Relaxed structures: La4Si3

The amount of Ca in La4Si3 was varied, by putting it in place of one La atom in cells of 56, 28 and 14 atoms. In each cell the atoms and the lattice relaxed.

La4Si3 (I-43d), relaxed in WC (GPAW):
{"group": "I-43d", "cell": {"a": 9.172}, "sites": [["La", "16c", 0.0698, 0.0698, 0.0698], ["Si", "12a", 0, 0.25, 0.375]]}

La4Si3 (I-43d), relaxed in rSCAN (VASP):
{"group": "I-43d", "cell": {"a": 9.325}, "sites": [["La", "16c", 0.0669, 0.0669, 0.0669], ["Si", "12a", 0, 0.25, 0.375]]}

La4Si3 (I-43d), relaxed in HSE06 (our DFT code):
{"group": "I-43d", "cell": {"a": 9.334}, "sites": [["La", "16c", 0.0653, 0.0653, 0.0653], ["Si", "12a", 0, 0.25, 0.375]]}

Ca substituting for La in La4Si3 (I-43d), 3.12% Ca, relaxed in r2SCAN (our DFT code):
{"group": "R3", "cell": {"a": 13.211, "c": 32.336}, "sites": [["Ca", "3a", 0, 0, 0.6577], ["La", "3a", 0, 0, 0.0334], ["La", "3a", 0, 0, 0.1582], ["La", "3a", 0, 0, 0.2833], ["La", "3a", 0, 0, 0.4087], ["La", "3a", 0, 0, 0.5351], ["La", "3a", 0, 0, 0.7818], ["La", "3a", 0, 0, 0.9081], ["La", "9b", 0.0433, 0.5878, 0.9888], ["La", "9b", 0.0437, 0.5887, 0.7389], ["La", "9b", 0.0437, 0.4554, 0.8641], ["La", "9b", 0.0445, 0.4557, 0.6139], ["La", "9b", 0.0446, 0.4555, 0.114], ["La", "9b", 0.0453, 0.5886, 0.4888], ["La", "9b", 0.0454, 0.5889, 0.2393], ["La", "9b", 0.0471, 0.4572, 0.3633], ["Si", "9b", 0.1637, 0.4563, 0.2706], ["Si", "9b", 0.1651, 0.708, 0.3962], ["Si", "9b", 0.1662, 0.4579, 0.7707], ["Si", "9b", 0.1669, 0.4588, 0.0208], ["Si", "9b", 0.1669, 0.7087, 0.646], ["Si", "9b", 0.1671, 0.7079, 0.146], ["Si", "9b", 0.1672, 0.709, 0.8957], ["Si", "9b", 0.1677, 0.4585, 0.5208]]}

Ca substituting for La in La4Si3 (I-43d), 3.12% Ca, relaxed in PBEsol (our DFT code):
{"group": "R3", "cell": {"a": 12.944, "c": 31.664}, "sites": [["Ca", "3a", 0, 0, 0.6593], ["La", "3a", 0, 0, 0.0353], ["La", "3a", 0, 0, 0.1602], ["La", "3a", 0, 0, 0.2849], ["La", "3a", 0, 0, 0.4105], ["La", "3a", 0, 0, 0.537], ["La", "3a", 0, 0, 0.7835], ["La", "3a", 0, 0, 0.9099], ["La", "9b", 0.0458, 0.4526, 0.8635], ["La", "9b", 0.0459, 0.5937, 0.7384], ["La", "9b", 0.0463, 0.5928, 0.9883], ["La", "9b", 0.0468, 0.4532, 0.1132], ["La", "9b", 0.0472, 0.4539, 0.6133], ["La", "9b", 0.0475, 0.5937, 0.2386], ["La", "9b", 0.0478, 0.5931, 0.4881], ["La", "9b", 0.0482, 0.4536, 0.363], ["Si", "9b", 0.1633, 0.4562, 0.2707], ["Si", "9b", 0.1654, 0.7078, 0.3959], ["Si", "9b", 0.166, 0.4583, 0.7709], ["Si", "9b", 0.1668, 0.7088, 0.8957], ["Si", "9b", 0.1669, 0.7075, 0.146], ["Si", "9b", 0.1671, 0.709, 0.6461], ["Si", "9b", 0.1671, 0.4587, 0.0208], ["Si", "9b", 0.1679, 0.4587, 0.5207]]}

Ca substituting for La in La4Si3 (I-43d), 3.12% Ca, relaxed in HSE06 (our DFT code):
{"group": "R3", "cell": {"a": 13.194, "c": 32.306}, "sites": [["Ca", "3a", 0, 0, 0.6573], ["La", "3a", 0, 0, 0.0328], ["La", "3a", 0, 0, 0.1575], ["La", "3a", 0, 0, 0.2826], ["La", "3a", 0, 0, 0.4081], ["La", "3a", 0, 0, 0.5343], ["La", "3a", 0, 0, 0.7813], ["La", "3a", 0, 0, 0.9075], ["La", "9b", 0.0426, 0.5864, 0.9891], ["La", "9b", 0.0428, 0.5869, 0.7391], ["La", "9b", 0.0429, 0.4563, 0.8643], ["La", "9b", 0.0436, 0.4563, 0.6142], ["La", "9b", 0.0438, 0.4562, 0.1142], ["La", "9b", 0.0444, 0.5871, 0.2394], ["La", "9b", 0.0444, 0.5869, 0.489], ["La", "9b", 0.0466, 0.4584, 0.3635], ["Si", "9b", 0.1635, 0.456, 0.2705], ["Si", "9b", 0.1645, 0.708, 0.3965], ["Si", "9b", 0.1662, 0.4579, 0.7706], ["Si", "9b", 0.1669, 0.7088, 0.6459], ["Si", "9b", 0.1669, 0.4589, 0.0208], ["Si", "9b", 0.1672, 0.7092, 0.8957], ["Si", "9b", 0.1673, 0.7079, 0.1459], ["Si", "9b", 0.1678, 0.4586, 0.5208]]}

Ca substituting for La in La4Si3 (I-43d), 6.25% Ca, relaxed in r2SCAN (our DFT code):
{"group": "R3", "cell": {"a": 13.203, "c": 16.137}, "sites": [["Ca", "3a", 0, 0, 0.1847], ["La", "3a", 0, 0, 0.4288], ["La", "3a", 0, 0, 0.6825], ["La", "3a", 0, 0, 0.9364], ["La", "9b", 0.0446, 0.4568, 0.5228], ["La", "9b", 0.0447, 0.4552, 0.0216], ["La", "9b", 0.0451, 0.5897, 0.272], ["La", "9b", 0.0465, 0.5897, 0.7731], ["Si", "9b", 0.1626, 0.7069, 0.9591], ["Si", "9b", 0.1656, 0.4567, 0.7078], ["Si", "9b", 0.1675, 0.4593, 0.2078], ["Si", "9b", 0.1682, 0.7092, 0.4584]]}

Ca substituting for La in La4Si3 (I-43d), 6.25% Ca, relaxed in PBEsol (our DFT code):
{"group": "R3", "cell": {"a": 12.938, "c": 15.798}, "sites": [["Ca", "3a", 0, 0, 0.1812], ["La", "3a", 0, 0, 0.4251], ["La", "3a", 0, 0, 0.6788], ["La", "3a", 0, 0, 0.9334], ["La", "9b", 0.0468, 0.4523, 0.0226], ["La", "9b", 0.0474, 0.5944, 0.7738], ["La", "9b", 0.0476, 0.5939, 0.2736], ["La", "9b", 0.0478, 0.4551, 0.5242], ["Si", "9b", 0.1623, 0.7063, 0.9586], ["Si", "9b", 0.1657, 0.4572, 0.7084], ["Si", "9b", 0.1672, 0.4592, 0.2074], ["Si", "9b", 0.1685, 0.7095, 0.4585]]}

Ca substituting for La in La4Si3 (I-43d), 6.25% Ca, relaxed in HSE06 (our DFT code):
{"group": "R3", "cell": {"a": 13.187, "c": 16.127}, "sites": [["Ca", "3a", 0, 0, 0.1858], ["La", "3a", 0, 0, 0.4303], ["La", "3a", 0, 0, 0.6838], ["La", "3a", 0, 0, 0.9375], ["La", "9b", 0.0435, 0.456, 0.0213], ["La", "9b", 0.0438, 0.4575, 0.5224], ["La", "9b", 0.0443, 0.5884, 0.2715], ["La", "9b", 0.0461, 0.5879, 0.7727], ["Si", "9b", 0.1623, 0.7071, 0.9593], ["Si", "9b", 0.1651, 0.456, 0.7072], ["Si", "9b", 0.1676, 0.4594, 0.2079], ["Si", "9b", 0.1684, 0.7091, 0.4585]]}

Ca substituting for La in La4Si3 (I-43d), 12.5% Ca, relaxed in r2SCAN (our DFT code):
{"group": "R3", "cell": {"a": 13.182, "c": 8.052}, "sites": [["Ca", "3a", 0, 0, 0.3679], ["La", "3a", 0, 0, 0.8652], ["La", "9b", 0.1232, 0.7445, 0.3773], ["La", "9b", 0.1234, 0.3805, 0.8793], ["Si", "9b", 0.0414, 0.2104, 0.5848], ["Si", "9b", 0.0419, 0.8328, 0.0809]]}

Ca substituting for La in La4Si3 (I-43d), 12.5% Ca, relaxed in PBEsol (our DFT code):
{"group": "R3", "cell": {"a": 12.933, "c": 7.884}, "sites": [["Ca", "3a", 0, 0, 0.8617], ["La", "3a", 0, 0, 0.3594], ["La", "9b", 0.1205, 0.3812, 0.3811], ["La", "9b", 0.1211, 0.74, 0.8796], ["Si", "9b", 0.041, 0.2101, 0.084], ["Si", "9b", 0.0414, 0.8328, 0.5816]]}

Ca substituting for La in La4Si3 (I-43d), 12.5% Ca, relaxed in WC (GPAW):
{"group": "R3", "cell": {"a": 12.957, "c": 7.904}, "sites": [["Ca", "3a", 0, 0, 0.8625], ["La", "3a", 0, 0, 0.3603], ["La", "9b", 0.1208, 0.3812, 0.3809], ["La", "9b", 0.1214, 0.7405, 0.8793], ["Si", "9b", 0.0412, 0.2102, 0.0841], ["Si", "9b", 0.0415, 0.8327, 0.5815]]}

Ca substituting for La in La4Si3 (I-43d), 12.5% Ca, relaxed in rSCAN (VASP):
{"group": "R3", "cell": {"a": 13.154, "c": 8.036}, "sites": [["Ca", "3a", 0, 0, 0.3672], ["La", "3a", 0, 0, 0.8648], ["La", "9b", 0.123, 0.744, 0.3775], ["La", "9b", 0.1232, 0.3807, 0.8795], ["Si", "9b", 0.0415, 0.2105, 0.5848], ["Si", "9b", 0.0419, 0.8327, 0.0808]]}

Ca substituting for La in La4Si3 (I-43d), 12.5% Ca, relaxed in HSE06 (our DFT code):
{"group": "R3", "cell": {"a": 13.161, "c": 8.055}, "sites": [["Ca", "3a", 0, 0, 0.37], ["La", "3a", 0, 0, 0.8679], ["La", "9b", 0.1238, 0.7461, 0.3769], ["La", "9b", 0.1243, 0.3802, 0.8784], ["Si", "9b", 0.0416, 0.2107, 0.5855], ["Si", "9b", 0.0422, 0.8323, 0.08]]}
